Relaxed structures from a DFT study of the bcc Mo(110) / Hf-terminated CuAl2-type Hf2Si(110) junction

They can include metastable forms and reference structures, such as a clean host or a free molecule. Learned potentials proposed many of the starting structures, and made any amorphous part.

The stack (Hf30Mo46Si18), relaxed in r2SCAN under constraints:
94
Lattice="5.2669 0 0 -2.3111 13.4922 0 0 0 35" pbc="T T F"
Mo 3.835 0.675 6.5
Mo 0.97 2.024 6.5
Mo 3.372 3.373 6.5
Mo 0.508 4.722 6.5
Mo 2.91 6.072 6.5
Mo 0.046 7.421 6.5
Mo 2.448 8.77 6.5
Mo -0.417 10.119 6.5
Mo 1.986 11.468 6.5
Mo -0.879 12.818 6.5
Mo 0 0 8.715
Mo 2.402 1.349 8.715
Mo -0.462 2.698 8.715
Mo 1.94 4.048 8.715
Mo -0.924 5.397 8.715
Mo 1.478 6.746 8.715
Mo -1.387 8.095 8.715
Mo 1.016 9.445 8.715
Mo -1.849 10.794 8.715
Mo 0.553 12.143 8.715
Mo 3.867 0.683 10.924
Mo 0.98 2.01 10.907
Mo 3.362 3.387 10.907
Mo 0.474 4.713 10.924
Mo 2.87 6.073 10.929
Mo 0.02 7.437 10.942
Mo 2.01 11.452 10.943
Mo -0.841 12.815 10.929
Mo 2.437 8.768 10.955
Mo -0.408 10.121 10.956
Mo 2.472 1.398 13.097
Mo -0.46 2.698 13.149
Mo 1.871 3.998 13.099
Mo 4.215 5.433 13.105
Mo 1.325 6.722 13.145
Mo 0.702 12.167 13.146
Mo -2.186 13.457 13.106
Mo 3.829 8.076 13.169
Mo 1.013 9.445 13.189
Mo -1.803 10.812 13.169
Mo 4.461 1.034 15.217
Mo -0.134 4.357 15.217
Mo 2.432 5.798 15.213
Mo -0.413 13.086 15.213
Mo 2.445 8.729 15.26
Mo -0.423 10.156 15.259
Hf 2.163 2.696 15.974
Hf -0.247 7.212 16.048
Hf 2.267 11.672 16.047
Si 0.711 0.461 17.231
Si 4.797 2.696 17.183
Si 3.617 4.931 17.233
Si 1.01 9.442 17.249
Si 2.329 7.204 17.296
Si -0.311 11.681 17.296
Hf 3.352 0.457 18.023
Hf 0.976 4.934 18.022
Hf 3.643 9.442 18.079
Hf 0.891 1.99 19.528
Hf 3.437 3.402 19.528
Hf 3.68 6.478 19.559
Hf 0.914 7.898 19.552
Hf 1.103 10.986 19.552
Hf -1.662 12.405 19.558
Hf 3.413 0.451 20.973
Hf 0.914 4.94 20.973
Hf 3.642 9.442 20.995
Si 0.784 0.454 21.857
Si 4.797 2.696 21.854
Si 3.543 4.937 21.857
Si 2.276 7.188 21.859
Si 1.008 9.442 21.859
Si -0.26 11.695 21.859
Hf 2.163 2.695 22.723
Hf -0.363 7.193 22.723
Hf 2.378 11.69 22.723
Hf 4.686 1.154 24.174
Hf -0.36 4.237 24.174
Hf 2.16 5.652 24.174
Hf 2.381 8.734 24.174
Hf -0.366 10.149 24.174
Hf -0.145 13.231 24.174
Hf 2.163 2.695 25.626
Hf -0.363 7.193 25.626
Hf 2.378 11.69 25.626
Si 0.793 0.447 26.501
Si 4.797 2.695 26.501
Si 3.534 4.944 26.501
Si 2.271 7.193 26.501
Si 1.008 9.442 26.501
Si -0.255 11.69 26.501
Hf 3.426 0.447 27.376
Hf 0.9 4.944 27.376
Hf 3.641 9.442 27.376

The stack (Hf30Mo46Si18), relaxed in r2SCAN under constraints:
94
Lattice="5.2669 0 0 -2.3111 13.4922 0 0 0 35" pbc="T T F"
Mo 3.835 0.675 6.5
Mo 0.97 2.024 6.5
Mo 3.372 3.373 6.5
Mo 0.508 4.722 6.5
Mo 2.91 6.072 6.5
Mo 0.046 7.421 6.5
Mo 2.448 8.77 6.5
Mo -0.417 10.119 6.5
Mo 1.986 11.468 6.5
Mo -0.879 12.818 6.5
Mo 0 0 8.715
Mo 2.402 1.349 8.715
Mo -0.462 2.698 8.715
Mo 1.94 4.048 8.715
Mo -0.924 5.397 8.715
Mo 1.478 6.746 8.715
Mo -1.387 8.095 8.715
Mo 1.016 9.445 8.715
Mo -1.849 10.794 8.715
Mo 0.553 12.143 8.715
Mo 3.835 0.675 10.922
Mo 0.947 2.006 10.924
Mo 3.342 3.392 10.926
Mo 0.488 4.731 10.926
Mo 2.894 6.079 10.943
Mo 0.046 7.421 10.948
Mo 2.465 8.763 10.942
Mo -0.396 10.111 10.926
Mo 2.016 11.45 10.926
Mo -0.855 12.836 10.924
Mo 4.716 2.739 13.083
Mo 1.855 4.034 13.123
Mo -1.764 10.808 13.122
Mo 0.643 12.105 13.085
Mo 2.373 1.412 13.169
Mo 4.27 5.426 13.159
Mo 1.423 6.732 13.166
Mo -1.331 8.111 13.166
Mo 1.089 9.416 13.158
Mo -2.28 13.432 13.17
Mo 0.231 4.516 15.228
Mo 2.693 5.962 15.237
Mo 2.668 8.883 15.236
Mo -0.134 10.331 15.227
Mo -0.193 1.375 15.264
Mo 0.292 13.472 15.264
Hf 0.047 7.424 16.03
Hf 2.628 2.937 16.067
Hf 2.737 11.91 16.066
Si -0.02 2.94 17.246
Si 4.009 5.168 17.237
Si 1.354 9.68 17.237
Si 0.117 11.908 17.246
Si 1.205 0.678 17.27
Si 2.682 7.424 17.3
Hf 3.838 0.678 18.063
Hf 1.364 5.171 18.062
Hf -1.268 9.677 18.061
Hf 3.857 3.637 19.549
Hf 1.509 11.212 19.549
Hf 1.336 2.223 19.557
Hf 4.065 6.718 19.563
Hf 1.3 8.131 19.564
Hf -1.238 12.626 19.557
Hf 3.839 0.679 20.995
Hf 1.32 5.176 20.997
Hf -1.221 9.674 20.997
Si 1.205 0.679 21.871
Si -0.055 2.927 21.87
Si 3.952 5.174 21.87
Si 2.683 7.425 21.871
Si 1.414 9.676 21.87
Si 0.154 11.923 21.87
Hf 2.576 2.928 22.737
Hf 0.05 7.425 22.737
Hf 2.791 11.923 22.737
Hf -0.168 1.387 24.189
Hf 0.053 4.469 24.189
Hf 2.573 5.884 24.189
Hf 2.794 8.966 24.189
Hf 0.047 10.382 24.189
Hf 0.268 13.464 24.189
Hf 2.576 2.928 25.641
Hf 0.05 7.425 25.641
Hf 2.791 11.923 25.641
Si 1.205 0.679 26.516
Si -0.058 2.928 26.516
Si 3.946 5.177 26.516
Si 2.683 7.425 26.516
Si 1.42 9.674 26.516
Si 0.157 11.923 26.516
Hf 3.839 0.679 27.391
Hf 1.313 5.177 27.391
Hf -1.213 9.674 27.391

The stack (Hf30Mo47Si18), relaxed in r2SCAN under constraints:
95
Lattice="5.2669 0 0 -2.3111 13.4922 0 0 0 35" pbc="T T F"
Mo 3.835 0.675 6.5
Mo 0.97 2.024 6.5
Mo 3.372 3.373 6.5
Mo 0.508 4.722 6.5
Mo 2.91 6.072 6.5
Mo 0.046 7.421 6.5
Mo 2.448 8.77 6.5
Mo -0.417 10.119 6.5
Mo 1.986 11.468 6.5
Mo -0.879 12.818 6.5
Mo 0 0 8.715
Mo 2.402 1.349 8.715
Mo -0.462 2.698 8.715
Mo 1.94 4.048 8.715
Mo -0.924 5.397 8.715
Mo 1.478 6.746 8.715
Mo -1.387 8.095 8.715
Mo 1.016 9.445 8.715
Mo -1.849 10.794 8.715
Mo 0.553 12.143 8.715
Mo 3.851 0.66 10.933
Mo 0.98 2.01 10.919
Mo 3.376 3.354 10.915
Mo 0.514 4.736 10.916
Mo 2.9 6.081 10.908
Mo 0.025 7.427 10.932
Mo 2.434 8.789 10.948
Mo -0.418 10.125 10.954
Mo 1.987 11.468 10.957
Mo -0.867 12.804 10.96
Mo -0.41 2.696 13.069
Mo 1.936 4.05 13.076
Mo 4.307 5.373 13.082
Mo 1.445 6.765 13.135
Mo 3.803 8.104 13.131
Mo 2.451 1.343 13.179
Mo 0.988 9.435 13.165
Mo 3.408 10.791 13.226
Mo 0.562 12.148 13.178
Mo -2.235 13.486 13.151
Mo -0.213 7.339 15.244
Mo 4.085 0.722 15.278
Mo 0.502 4.729 15.302
Mo 2.73 6.039 15.322
Mo 1.138 2.09 15.358
Mo -0.41 10.1 15.36
Mo 1.933 11.461 15.35
Hf 3.53 3.413 15.457
Hf 2.266 8.667 15.967
Hf -0.747 12.878 16.02
Si 2.832 1.567 17.346
Si 0.951 6.425 17.297
Si 1.806 4.013 17.366
Si -0.535 8.559 17.409
Si 3.378 10.758 17.375
Si 1.994 12.946 17.429
Hf 0.224 1.811 18.071
Hf 3.53 6.172 18.052
Hf 0.742 10.744 18.223
Hf 3.187 3.266 19.633
Hf 2.976 0.198 19.703
Hf 0.535 4.729 19.659
Hf 0.771 7.782 19.69
Hf 3.291 9.201 19.657
Hf -1.845 12.278 19.673
Hf 0.471 1.753 21.062
Hf 3.269 6.236 21.052
Hf 0.72 10.739 21.117
Si 3.114 1.757 21.973
Si 1.873 3.994 21.971
Si 0.628 6.238 21.976
Si -0.646 8.483 21.974
Si 3.353 10.738 21.974
Si 2.082 12.997 21.979
Hf 4.506 3.995 22.837
Hf 1.98 8.492 22.837
Hf -0.546 12.989 22.837
Hf 4.509 1.038 24.288
Hf 1.762 2.454 24.288
Hf 1.983 5.536 24.288
Hf -0.764 6.951 24.288
Hf -0.543 10.033 24.288
Hf 1.977 11.448 24.288
Hf 4.506 3.995 25.74
Hf 1.98 8.492 25.74
Hf -0.546 12.989 25.74
Si 3.136 1.746 26.615
Si 1.873 3.995 26.615
Si 0.61 6.243 26.615
Si -0.653 8.492 26.615
Si 3.351 10.741 26.615
Si 2.088 12.989 26.615
Hf 0.502 1.746 27.49
Hf 3.243 6.243 27.49
Hf 0.717 10.741 27.49

The stack (Hf30Mo48Si18), relaxed in r2SCAN under constraints:
96
Lattice="5.2669 0 0 -2.3111 13.4922 0 0 0 35" pbc="T T F"
Mo 3.835 0.675 6.5
Mo 0.97 2.024 6.5
Mo 3.372 3.373 6.5
Mo 0.508 4.722 6.5
Mo 2.91 6.072 6.5
Mo 0.046 7.421 6.5
Mo 2.448 8.77 6.5
Mo -0.417 10.119 6.5
Mo 1.986 11.468 6.5
Mo -0.879 12.818 6.5
Mo 0 0 8.715
Mo 2.402 1.349 8.715
Mo -0.462 2.698 8.715
Mo 1.94 4.048 8.715
Mo -0.924 5.397 8.715
Mo 1.478 6.746 8.715
Mo -1.387 8.095 8.715
Mo 1.016 9.445 8.715
Mo -1.849 10.794 8.715
Mo 0.553 12.143 8.715
Mo 0.525 4.693 10.937
Mo 2.93 6.039 10.908
Mo 0.051 7.396 10.89
Mo 2.443 8.795 10.89
Mo -0.437 10.152 10.908
Mo 1.968 11.497 10.937
Mo 3.834 0.68 10.979
Mo 0.97 2.019 10.979
Mo 3.377 3.34 10.965
Mo -0.883 12.851 10.965
Mo 1.527 6.728 13.028
Mo -1.387 8.095 13.006
Mo 0.967 9.462 13.028
Mo -0.907 5.332 13.15
Mo 3.401 10.859 13.15
Mo -0.439 2.707 13.218
Mo 2.007 4.039 13.193
Mo 0.486 12.151 13.193
Mo 2.933 13.484 13.218
Mo 2.402 1.349 13.273
Mo -0.006 7.439 15.064
Mo 2.499 8.751 15.064
Mo 0.747 4.829 15.316
Mo 1.747 11.362 15.315
Mo 3.866 0.667 15.415
Mo 0.938 2.032 15.415
Mo 2.999 6.184 15.421
Mo -0.506 10.007 15.422
Hf 3.544 3.495 16.08
Hf -1.05 12.696 16.08
Hf 1.247 8.095 17.237
Si 2.402 1.349 17.442
Si -0.316 5.791 17.402
Si -1.387 8.095 17.354
Si 2.809 10.4 17.402
Si 1.038 3.545 17.496
Si 1.455 12.645 17.496
Hf -0.231 1.349 18.299
Hf 2.434 5.712 18.373
Hf 0.059 10.478 18.373
Hf 2.465 2.867 19.785
Hf -0.275 4.285 19.816
Hf -0.059 7.34 19.795
Hf 2.552 8.851 19.795
Hf 2.769 11.906 19.816
Hf 0.028 13.323 19.785
Hf -0.231 1.349 21.233
Hf 2.493 5.838 21.271
Hf 0.001 10.352 21.271
Si 2.402 1.349 22.119
Si 1.134 3.592 22.121
Si -0.135 5.844 22.122
Si -1.387 8.095 22.116
Si 2.628 10.347 22.122
Si 1.36 12.599 22.121
Hf 3.773 3.598 22.988
Hf 1.247 8.095 22.988
Hf -1.279 12.593 22.988
Hf 3.776 0.642 24.439
Hf 1.029 2.057 24.439
Hf 1.25 5.139 24.439
Hf 3.77 6.554 24.439
Hf -1.276 9.636 24.439
Hf 1.244 11.052 24.439
Hf 3.773 3.598 25.891
Hf 1.247 8.095 25.891
Hf -1.279 12.593 25.891
Si 2.402 1.349 26.766
Si 1.139 3.598 26.766
Si -0.124 5.847 26.766
Si -1.387 8.095 26.766
Si 2.617 10.344 26.766
Si 1.354 12.593 26.766
Hf -0.231 1.349 27.641
Hf 2.51 5.847 27.641
Hf -0.016 10.344 27.641

One of the parted halves (Mo50), relaxed in r2SCAN with the first 20 atoms held:
50
Lattice="5.2669 0 0 -2.3111 13.4922 0 0 0 35" pbc="T T F"
Mo 3.835 0.675 6.5
Mo 0.97 2.024 6.5
Mo 3.372 3.373 6.5
Mo 0.508 4.722 6.5
Mo 2.91 6.072 6.5
Mo 0.046 7.421 6.5
Mo 2.448 8.77 6.5
Mo -0.417 10.119 6.5
Mo 1.986 11.468 6.5
Mo -0.879 12.818 6.5
Mo 0 0 8.715
Mo 2.402 1.349 8.715
Mo -0.462 2.698 8.715
Mo 1.94 4.048 8.715
Mo -0.924 5.397 8.715
Mo 1.478 6.746 8.715
Mo -1.387 8.095 8.715
Mo 1.016 9.445 8.715
Mo -1.849 10.794 8.715
Mo 0.553 12.143 8.715
Mo 3.834 0.675 10.934
Mo 0.97 2.024 10.934
Mo 3.372 3.374 10.934
Mo 0.508 4.722 10.934
Mo 2.91 6.072 10.934
Mo 0.045 7.421 10.934
Mo 2.448 8.77 10.934
Mo -0.417 10.119 10.934
Mo 1.986 11.469 10.934
Mo -0.879 12.817 10.934
Mo 0 0 13.166
Mo 2.402 1.349 13.165
Mo -0.462 2.698 13.166
Mo 1.94 4.048 13.165
Mo -0.924 5.397 13.166
Mo 1.478 6.746 13.165
Mo -1.387 8.095 13.166
Mo 1.016 9.445 13.165
Mo -1.849 10.794 13.166
Mo 0.553 12.143 13.165
Mo 3.834 0.674 15.267
Mo 0.97 2.025 15.267
Mo 3.372 3.372 15.267
Mo 0.508 4.724 15.267
Mo 2.911 6.071 15.267
Mo 0.046 7.422 15.267
Mo 2.448 8.769 15.267
Mo -0.417 10.12 15.267
Mo 1.985 11.468 15.267
Mo -0.879 12.818 15.267

One of the parted halves (Hf30Si18), relaxed in r2SCAN with the first 21 atoms held:
48
Lattice="5.2669 0 0 -2.3111 13.4922 0 0 0 35" pbc="T T F"
Hf 2.163 2.695 22.723
Hf -0.363 7.193 22.723
Hf 2.378 11.69 22.723
Hf 4.686 1.154 24.174
Hf -0.36 4.237 24.174
Hf 2.16 5.652 24.174
Hf 2.381 8.734 24.174
Hf -0.366 10.149 24.174
Hf -0.145 13.231 24.174
Hf 2.163 2.695 25.626
Hf -0.363 7.193 25.626
Hf 2.378 11.69 25.626
Si 0.793 0.447 26.501
Si 4.797 2.695 26.501
Si 3.534 4.944 26.501
Si 2.271 7.193 26.501
Si 1.008 9.442 26.501
Si -0.255 11.69 26.501
Hf 3.426 0.447 27.376
Hf 0.9 4.944 27.376
Hf 3.641 9.442 27.376
Hf 2.165 2.696 16.541
Hf -0.361 7.194 16.54
Hf 2.379 11.69 16.54
Si 0.794 0.447 17.191
Si 4.798 2.696 17.192
Si 3.536 4.945 17.191
Si 2.272 7.194 17.191
Si 1.008 9.442 17.193
Si -0.254 11.69 17.192
Hf 3.427 0.447 18.078
Hf 0.902 4.945 18.078
Hf 3.642 9.442 18.078
Hf 0.902 1.987 19.522
Hf 3.425 3.404 19.522
Hf 3.644 6.485 19.522
Hf 0.899 7.901 19.522
Hf 1.117 10.982 19.523
Hf -1.627 12.399 19.522
Hf 3.427 0.447 21.012
Hf 0.901 4.944 21.012
Hf 3.642 9.442 21.012
Si 0.793 0.447 21.851
Si 4.797 2.696 21.851
Si 3.534 4.944 21.851
Si 2.271 7.193 21.851
Si 1.008 9.442 21.851
Si -0.255 11.69 21.851

One of the parted halves (Hf30Si18, net moment 0.3 μB), relaxed in r2SCAN with the first 21 atoms held:
48
Lattice="5.2669 0 0 -2.3111 13.4922 0 0 0 35" pbc="T T F"
Hf 2.163 2.695 22.723
Hf -0.363 7.193 22.723
Hf 2.378 11.69 22.723
Hf 4.686 1.154 24.174
Hf -0.36 4.237 24.174
Hf 2.16 5.652 24.174
Hf 2.381 8.734 24.174
Hf -0.366 10.149 24.174
Hf -0.145 13.231 24.174
Hf 2.163 2.695 25.626
Hf -0.363 7.193 25.626
Hf 2.378 11.69 25.626
Si 0.793 0.447 26.501
Si 4.797 2.695 26.501
Si 3.534 4.944 26.501
Si 2.271 7.193 26.501
Si 1.008 9.442 26.501
Si -0.255 11.69 26.501
Hf 3.426 0.447 27.376
Hf 0.9 4.944 27.376
Hf 3.641 9.442 27.376
Hf 2.163 2.695 16.529
Hf -0.364 7.193 16.526
Hf 2.377 11.69 16.527
Si 0.792 0.447 17.187
Si 4.797 2.695 17.186
Si 3.534 4.943 17.186
Si 2.27 7.193 17.185
Si 1.007 9.441 17.184
Si -0.256 11.69 17.186
Hf 3.426 0.447 18.078
Hf 0.9 4.945 18.078
Hf 3.641 9.442 18.078
Hf 0.901 1.987 19.52
Hf 3.426 3.404 19.519
Hf 3.641 6.484 19.519
Hf 0.899 7.902 19.519
Hf 1.116 10.981 19.518
Hf -1.626 12.399 19.519
Hf 3.427 0.446 21.008
Hf 0.9 4.945 21.008
Hf 3.641 9.441 21.008
Si 0.794 0.447 21.85
Si 4.797 2.696 21.85
Si 3.533 4.944 21.85
Si 2.271 7.193 21.85
Si 1.008 9.442 21.85
Si -0.255 11.69 21.85
